Relaxed surfaces of Ca3UAs4 (I4/mmm)

Miller indices refer to the conventional cell with roughly a = 5.9 Å, c = 11.9 Å. A slab's termination, or an adsorbate's site, needn't be the most stable one. Unless it was free, the lattice is the bulk crystal's, which may come from another functional.

A (100) slab (16 As, 12 Ca and 4 U atoms), relaxed in r2SCAN+rVV10:
32
Lattice="5.8326 0 0 0 11.824 0 0 0 24.1689" pbc="T T F"
As 2.916 2.626 7.499
As 2.916 9.198 7.499
As 0 0 7.691
Ca 0 2.962 7.736
Ca 2.916 5.912 7.667
Ca 0 8.862 7.736
U 2.916 0 7.857
As 0 5.912 7.855
Ca 0 0 10.65
As 2.916 0 10.609
Ca 2.916 2.971 10.566
U 0 5.912 10.591
As 2.916 5.912 10.59
Ca 2.916 8.853 10.566
As 0 3.237 10.658
As 0 8.587 10.658
As 2.916 2.675 13.511
Ca 2.916 5.912 13.519
As 2.916 9.149 13.511
As 0 0 13.579
U 2.916 0 13.578
Ca 0 2.941 13.603
As 0 5.912 13.56
Ca 0 8.883 13.603
As 2.916 0 16.314
U 0 5.912 16.312
Ca 2.916 2.95 16.433
Ca 2.916 8.874 16.433
Ca 0 0 16.501
As 2.916 5.912 16.478
As 0 3.286 16.67
As 0 8.538 16.67
